Relaxed structures: P-3m1 BaMg2Bi2(10-11) on Pmn21 AgCu2PS4(010)

2 cells of BaMg2Bi2(10-11) on 2 of AgCu2PS4(010), with [1-210] along [101]; the film is strained by +4.5% and −0.9% in the plane and −0.6% along its normal. The learned potential PET-MAD placed the film on the substrate, for up to three pairs of terminations. DFT then relaxed up to 6 Å on each side of the interface, with the rest of the substrate held and the rest of the film rigid, and the same atoms of each slab alone.

The interface (12 Ag, 12 Ba, 24 Bi, 24 Cu, 24 Mg, 12 P and 48 S atoms), relaxed in r2SCAN+rVV10:
156
Lattice="6.148 7.5813 0 -6.148 7.5813 0 0 0 51.84" pbc="T T F"
S -0.814 2.127 6.506
S -0.813 5.477 6.519
S -0.814 9.708 6.506
S -0.813 13.058 6.519
S 2.015 3.796 7.014
S 2.015 11.377 7.014
Cu -2.886 5.6 7.31
Cu 3.262 5.6 7.31
Cu -2.884 9.573 7.305
Cu 3.264 9.573 7.305
P -0.052 3.799 7.414
P -0.052 11.38 7.414
Ag -0.065 7.596 7.747
Ag 6.083 7.596 7.747
S -3.685 7.587 7.93
S 2.463 7.587 7.93
Ag -3.074 3.795 9.482
S -0.529 3.792 9.475
Ag 3.074 3.795 9.482
S -0.529 11.373 9.475
P -3.097 7.584 9.924
P 3.051 7.584 9.924
S -1.036 7.581 10.119
S 5.112 7.581 10.119
Cu 0.013 1.934 10.647
Cu 0.013 9.515 10.647
Cu 0.007 5.644 10.653
Cu 0.007 13.225 10.653
S -3.873 5.887 10.821
S 2.275 5.887 10.821
S -3.869 9.283 10.821
S 2.279 9.283 10.821
S -0.786 2.115 12.814
S -0.786 5.466 12.814
S -0.786 9.696 12.814
S -0.786 13.048 12.814
Cu -3.043 5.706 12.957
Cu 3.105 5.706 12.957
Cu -3.043 9.456 12.957
Cu 3.105 9.456 12.957
S 2.034 3.791 13.551
S 2.034 11.372 13.551
P -0.024 3.791 13.758
P -0.024 11.372 13.758
Ag -6.136 7.581 14.004
Ag 0.013 7.581 14.004
S -3.637 7.581 14.105
S 2.511 7.581 14.105
S -0.563 3.791 15.76
S -0.563 11.372 15.76
Ag -3.062 3.791 15.861
Ag -3.062 11.372 15.861
P -3.098 7.581 16.107
P 3.05 7.581 16.107
S -1.04 7.581 16.314
S 5.108 7.581 16.314
Cu 0.031 1.916 16.908
Cu 0.031 5.666 16.908
Cu 0.031 9.497 16.908
Cu 0.031 13.247 16.908
S -3.86 5.906 17.051
S 2.288 5.906 17.051
S -3.86 9.257 17.051
S 2.288 9.257 17.051
S -0.769 2.082 19.062
S -0.778 5.467 19.053
S -0.761 9.691 19.062
S -0.765 13.062 19.075
Cu -3.027 5.687 19.193
Cu 3.115 5.693 19.2
Cu -3.011 9.482 19.168
Cu 3.111 9.454 19.196
S 2.037 3.786 19.751
S 2.056 11.366 19.814
P -0.024 3.782 19.997
P -0.006 11.381 20.013
Ag 0.125 7.571 20.214
S -3.624 7.596 20.257
S 2.638 7.559 20.391
Ag -0.024 15.119 20.39
S -0.54 3.77 22.019
S -0.577 11.34 22.042
Ag -3.026 3.919 22.132
Ag 3.076 3.919 22.065
P -3.073 7.637 22.252
Cu 0.091 1.675 22.506
S -1.015 7.362 22.514
P 3.008 7.519 22.454
Cu 0.081 9.256 22.539
S 5.111 7.402 22.823
S -3.908 9.32 23.142
S 2.219 9.319 23.167
S 2.154 5.881 23.349
S -3.865 6.017 23.29
Cu 0.098 13.001 23.488
Cu -0.107 5.468 23.65
Mg -2.468 5.804 25.455
Mg 0.948 9.271 25.457
Ba -5.595 8.095 25.89
Bi -0.157 4.117 26.024
Ba 3.548 4.396 25.994
Bi -1.812 8.52 26.05
Bi 0.971 12.119 25.986
Bi 3.126 7.786 26.581
Mg 3.376 10.578 27.243
Mg 0.323 6.846 27.292
Mg -2.324 8.792 28.865
Mg 0.64 12.603 28.906
Bi -5.088 7.832 29.576
Bi -2.053 11.601 29.641
Ba 0.451 3.732 29.844
Ba 3.526 7.487 29.962
Bi -0.176 7.214 30.14
Bi 2.898 11.005 30.14
Mg -2.916 6.243 30.955
Mg 0.158 10.034 30.955
Mg -5.464 8.078 32.562
Mg -2.39 11.869 32.562
Bi 1.018 3.315 33.377
Bi 4.092 7.106 33.377
Ba 0.393 6.798 33.621
Ba 3.467 10.588 33.621
Bi -3.301 6.494 33.867
Bi -0.227 10.284 33.867
Mg -2.967 9.313 34.682
Mg 0.107 13.104 34.682
Mg 0.633 3.567 36.29
Mg 3.707 7.358 36.29
Bi 0.968 6.385 37.105
Bi 4.042 10.176 37.105
Ba -2.732 6.077 37.349
Ba 0.342 9.868 37.349
Bi -3.352 9.564 37.594
Bi -0.278 13.355 37.594
Mg 0.056 1.011 38.41
Mg 3.13 4.802 38.41
Mg 0.582 6.637 40.017
Mg 3.656 10.428 40.017
Bi -2.157 5.665 40.832
Bi 0.917 9.455 40.832
Ba -2.783 9.148 41.076
Ba 0.291 12.938 41.076
Bi -0.342 1.285 41.344
Bi 2.732 5.076 41.344
Mg -0.025 4.11 42.191
Mg 3.049 7.901 42.191
Mg -2.647 6.041 43.712
Mg 0.427 9.831 43.712
Bi -2.238 8.79 44.626
Bi 0.835 12.581 44.626
Ba 0.224 0.869 44.815
Ba 3.298 4.66 44.815
Bi -0.409 4.353 45.106
Bi 2.665 8.144 45.106
Mg -0.042 7.16 45.346
Mg 3.032 10.95 45.346

The strained slab of P-3m1 BaMg2Bi2(10-11) alone (12 Ba, 24 Bi and 24 Mg atoms), relaxed in r2SCAN+rVV10:
60
Lattice="6.148 7.5813 0 -6.148 7.5813 0 0 0 33.6" pbc="T T F"
Mg -2.349 5.719 6.939
Mg 0.726 9.51 6.939
Bi -1.988 8.525 7.173
Bi 1.086 12.316 7.173
Ba 0.47 0.617 7.496
Ba 3.546 4.408 7.495
Bi -0.13 4.067 7.633
Bi 2.944 7.858 7.633
Mg 0.268 6.828 8.587
Mg 3.343 10.619 8.588
Mg -2.368 8.772 10.113
Mg 0.706 12.562 10.113
Bi -5.119 7.8 10.945
Bi -2.045 11.591 10.945
Ba 0.386 3.711 11.199
Ba 3.458 7.502 11.198
Bi -0.215 7.203 11.463
Bi 2.859 10.994 11.463
Mg -2.956 6.232 12.278
Mg 0.118 10.022 12.278
Mg -5.504 8.067 13.886
Mg -2.43 11.858 13.886
Bi 0.979 3.304 14.701
Bi 4.053 7.094 14.701
Ba 0.354 6.787 14.945
Ba 3.428 10.577 14.945
Bi -3.34 6.483 15.19
Bi -0.266 10.273 15.19
Mg -3.007 9.302 16.006
Mg 0.067 13.093 16.006
Mg 0.593 3.556 17.613
Mg 3.667 7.346 17.613
Bi 0.928 6.374 18.428
Bi 4.002 10.165 18.428
Ba -2.771 6.066 18.672
Ba 0.303 9.857 18.672
Bi -3.391 9.553 18.918
Bi -0.317 13.343 18.918
Mg 0.016 1 19.733
Mg 3.09 4.791 19.733
Mg 0.542 6.626 21.34
Mg 3.616 10.417 21.34
Bi -2.197 5.653 22.155
Bi 0.877 9.444 22.155
Ba -2.822 9.136 22.4
Ba 0.252 12.927 22.4
Bi -0.381 1.274 22.668
Bi 2.693 5.064 22.668
Mg -0.065 4.099 23.514
Mg 3.01 7.89 23.514
Mg -2.686 6.029 25.035
Mg 0.388 9.82 25.035
Bi -2.278 8.779 25.949
Bi 0.796 12.57 25.949
Ba 0.185 0.858 26.138
Ba 3.259 4.649 26.138
Bi -0.448 4.342 26.429
Bi 2.626 8.133 26.429
Mg -0.081 7.149 26.669
Mg 2.993 10.939 26.669
